Relaxed structures: F-43m CdTe(110) on P-3m1 ZrSe2(0001)

4 cells of CdTe(110) on 10 of ZrSe2(0001), with [001] along [1-100]; the film is strained by +2.8% and +0.7% in the plane and −1.3% along its normal. The learned potential PET-MAD placed the film on the substrate, for up to three pairs of terminations. DFT then relaxed up to 6 Å on each side of the interface, with the rest of the substrate held and the rest of the film rigid, and the same atoms of each slab alone.

The interface (40 Cd, 80 Se, 40 Te and 40 Zr atoms), relaxed in r2SCAN+rVV10:
200
Lattice="0 6.5747 0 -18.9795 0 0 0 0 60.48" pbc="T T F"
Se -17.08 1.095 7.498
Se -13.284 1.095 7.498
Se -9.488 1.095 7.498
Se -5.692 1.095 7.498
Se -1.897 1.095 7.498
Se -15.182 4.383 7.498
Se -11.386 4.383 7.498
Se -7.59 4.383 7.498
Se -3.795 4.383 7.498
Se 0.001 4.383 7.498
Zr -17.087 3.279 9.061
Zr -13.291 3.279 9.061
Zr -9.495 3.279 9.061
Zr -5.699 3.279 9.061
Zr -1.903 3.279 9.061
Zr -15.189 6.566 9.061
Zr -11.393 6.566 9.061
Zr -7.597 6.566 9.061
Zr -3.801 6.566 9.061
Zr -0.005 6.566 9.061
Se -15.185 2.193 10.618
Se -11.389 2.193 10.618
Se -7.593 2.193 10.618
Se -3.797 2.193 10.618
Se -0.002 2.193 10.618
Se -17.083 5.48 10.618
Se -13.287 5.48 10.618
Se -9.491 5.48 10.618
Se -5.695 5.48 10.618
Se -1.899 5.48 10.618
Se -17.081 1.096 13.637
Se -13.286 1.096 13.637
Se -9.49 1.096 13.637
Se -5.694 1.096 13.637
Se -1.898 1.096 13.637
Se -15.184 4.383 13.637
Se -11.388 4.383 13.637
Se -7.592 4.383 13.637
Se -3.796 4.383 13.637
Se 0 4.383 13.637
Zr -15.184 0 15.204
Zr -11.388 0 15.204
Zr -7.592 0 15.204
Zr -3.796 0 15.204
Zr 0 0 15.204
Zr -17.081 3.287 15.204
Zr -13.286 3.287 15.204
Zr -9.49 3.287 15.204
Zr -5.694 3.287 15.204
Zr -1.898 3.287 15.204
Se -15.184 2.192 16.772
Se -11.388 2.192 16.772
Se -7.592 2.192 16.772
Se -3.796 2.192 16.772
Se 0 2.192 16.772
Se -17.081 5.479 16.772
Se -13.286 5.479 16.772
Se -9.49 5.479 16.772
Se -5.694 5.479 16.772
Se -1.898 5.479 16.772
Se -17.081 1.096 19.829
Se -13.286 1.096 19.829
Se -9.49 1.096 19.829
Se -5.694 1.096 19.829
Se -1.898 1.096 19.829
Se -15.184 4.383 19.829
Se -11.388 4.383 19.829
Se -7.592 4.383 19.829
Se -3.796 4.383 19.829
Se 0 4.383 19.829
Zr -15.184 0 21.397
Zr -11.388 0 21.397
Zr -7.592 0 21.397
Zr -3.796 0 21.397
Zr 0 0 21.397
Zr -17.081 3.287 21.397
Zr -13.286 3.287 21.397
Zr -9.49 3.287 21.397
Zr -5.694 3.287 21.397
Zr -1.898 3.287 21.397
Se -15.184 2.192 22.964
Se -11.388 2.192 22.964
Se -7.592 2.192 22.964
Se -3.796 2.192 22.964
Se 0 2.192 22.964
Se -17.081 5.479 22.964
Se -13.286 5.479 22.964
Se -9.49 5.479 22.964
Se -5.694 5.479 22.964
Se -1.898 5.479 22.964
Se -17.095 1.073 25.971
Se -13.291 1.08 25.962
Se -9.49 1.079 25.964
Se -5.688 1.073 25.978
Se -1.904 1.071 25.986
Se -3.795 4.335 25.983
Se -0.013 4.341 25.977
Se -15.194 4.37 25.957
Se -11.39 4.382 25.953
Se -7.587 4.361 25.964
Zr -17.084 3.263 27.536
Zr -13.29 3.281 27.515
Zr -9.495 3.278 27.52
Zr -5.7 3.256 27.549
Zr -7.596 6.546 27.523
Zr -3.8 6.522 27.54
Zr -0.005 6.527 27.534
Zr -15.19 6.553 27.52
Zr -11.392 6.561 27.523
Zr -1.902 3.246 27.565
Se -18.968 2.155 29.126
Se -15.175 2.18 29.084
Se -11.395 2.193 29.072
Se -7.612 2.171 29.099
Se -3.809 2.152 29.135
Se -17.083 5.449 29.092
Se -5.702 5.45 29.09
Se -1.9 5.445 29.092
Se -13.291 5.466 29.097
Se -9.493 5.46 29.097
Te -15.963 0.45 32.244
Te -11.236 0.428 32.238
Te -6.501 0.467 32.253
Te -1.736 0.489 32.262
Cd -13.592 1.744 32.918
Cd -18.325 1.778 32.868
Cd -8.882 1.759 32.898
Cd -4.125 1.774 32.864
Cd -15.988 5.512 34.603
Cd -11.229 5.507 34.608
Cd -6.476 5.514 34.601
Cd -1.746 5.516 34.599
Te -18.353 3.914 34.656
Te -13.607 3.914 34.659
Te -8.855 3.914 34.659
Te -4.113 3.913 34.654
Te -15.977 0.598 36.921
Te -11.232 0.598 36.921
Te -6.487 0.598 36.921
Te -1.742 0.598 36.921
Cd -18.349 2.19 36.921
Cd -13.605 2.19 36.921
Cd -8.86 2.19 36.921
Cd -4.115 2.19 36.921
Te -18.349 3.885 39.197
Te -13.604 3.885 39.197
Te -8.86 3.885 39.197
Te -4.115 3.885 39.197
Cd -15.977 5.477 39.197
Cd -11.232 5.477 39.197
Cd -6.487 5.477 39.197
Cd -1.742 5.477 39.197
Te -15.977 0.598 41.474
Te -11.232 0.598 41.474
Te -6.487 0.598 41.474
Te -1.742 0.598 41.474
Cd -18.349 2.19 41.474
Cd -13.605 2.19 41.474
Cd -8.86 2.19 41.474
Cd -4.115 2.19 41.474
Te -18.349 3.885 43.75
Te -13.604 3.885 43.75
Te -8.86 3.885 43.75
Te -4.115 3.885 43.75
Cd -15.977 5.477 43.751
Cd -11.232 5.477 43.751
Cd -6.487 5.477 43.751
Cd -1.742 5.477 43.751
Te -15.977 0.598 46.027
Te -11.232 0.598 46.027
Te -6.487 0.598 46.027
Te -1.742 0.598 46.027
Cd -18.349 2.19 46.027
Cd -13.605 2.19 46.027
Cd -8.86 2.19 46.027
Cd -4.115 2.19 46.027
Te -18.349 3.885 48.304
Te -13.604 3.885 48.304
Te -8.86 3.885 48.304
Te -4.115 3.885 48.304
Cd -15.977 5.477 48.304
Cd -11.232 5.477 48.304
Cd -6.487 5.477 48.304
Cd -1.742 5.477 48.304
Te -15.976 0.634 50.552
Te -11.231 0.634 50.552
Te -6.486 0.634 50.552
Te -1.742 0.634 50.552
Cd -18.346 2.232 50.644
Cd -13.601 2.232 50.644
Cd -8.857 2.232 50.644
Cd -4.112 2.232 50.644
Cd -15.977 5 52.252
Cd -11.233 5 52.252
Cd -6.488 5 52.252
Cd -1.743 5 52.252
Te -18.348 3.738 53.018
Te -13.603 3.738 53.018
Te -8.858 3.738 53.018
Te -4.114 3.738 53.018

The strained slab of F-43m CdTe(110) alone (40 Cd and 40 Te atoms), relaxed in r2SCAN+rVV10:
80
Lattice="0 6.5747 0 -18.9795 0 0 0 0 34.56" pbc="T T F"
Te -15.981 0.433 6.873
Te -11.235 0.431 6.875
Te -6.49 0.432 6.874
Te -1.745 0.432 6.874
Cd -18.351 1.699 7.638
Cd -13.608 1.699 7.641
Cd -8.863 1.698 7.638
Cd -4.117 1.698 7.639
Cd -15.98 5.507 9.248
Cd -6.491 5.506 9.249
Cd -1.745 5.506 9.249
Te -18.354 3.907 9.342
Te -13.608 3.909 9.342
Te -8.864 3.906 9.341
Te -4.119 3.907 9.341
Cd -11.231 5.505 9.25
Te -15.983 0.584 11.589
Te -11.238 0.584 11.589
Te -6.493 0.584 11.589
Te -1.748 0.584 11.589
Cd -18.355 2.177 11.589
Cd -13.611 2.177 11.589
Cd -8.866 2.177 11.589
Cd -4.121 2.177 11.589
Te -18.355 3.872 13.866
Te -13.61 3.872 13.866
Te -8.866 3.872 13.866
Te -4.121 3.872 13.866
Cd -15.983 5.464 13.866
Cd -11.238 5.464 13.866
Cd -6.493 5.464 13.866
Cd -1.748 5.464 13.866
Te -15.983 0.584 16.142
Te -11.238 0.584 16.142
Te -6.493 0.584 16.142
Te -1.748 0.584 16.142
Cd -18.355 2.177 16.142
Cd -13.611 2.177 16.142
Cd -8.866 2.177 16.142
Cd -4.121 2.177 16.142
Te -18.355 3.872 18.419
Te -13.61 3.872 18.419
Te -8.866 3.872 18.419
Te -4.121 3.872 18.419
Cd -15.983 5.464 18.419
Cd -11.238 5.464 18.419
Cd -6.493 5.464 18.419
Cd -1.748 5.464 18.419
Te -15.983 0.584 20.696
Te -11.238 0.584 20.696
Te -6.493 0.584 20.696
Te -1.748 0.584 20.696
Cd -18.355 2.177 20.696
Cd -13.611 2.177 20.696
Cd -8.866 2.177 20.696
Cd -4.121 2.177 20.696
Te -18.355 3.872 22.972
Te -13.61 3.872 22.972
Te -8.866 3.872 22.972
Te -4.121 3.872 22.972
Cd -15.983 5.464 22.972
Cd -11.238 5.464 22.972
Cd -6.493 5.464 22.972
Cd -1.748 5.464 22.972
Te -15.982 0.621 25.221
Te -11.237 0.621 25.221
Te -6.492 0.621 25.221
Te -1.747 0.621 25.221
Cd -18.352 2.219 25.313
Cd -13.607 2.219 25.313
Cd -8.862 2.219 25.313
Cd -4.118 2.219 25.313
Cd -15.983 4.987 26.92
Cd -11.238 4.987 26.92
Cd -6.494 4.987 26.92
Cd -1.749 4.987 26.92
Te -18.354 3.725 27.687
Te -13.609 3.725 27.687
Te -8.864 3.725 27.687
Te -4.12 3.725 27.687
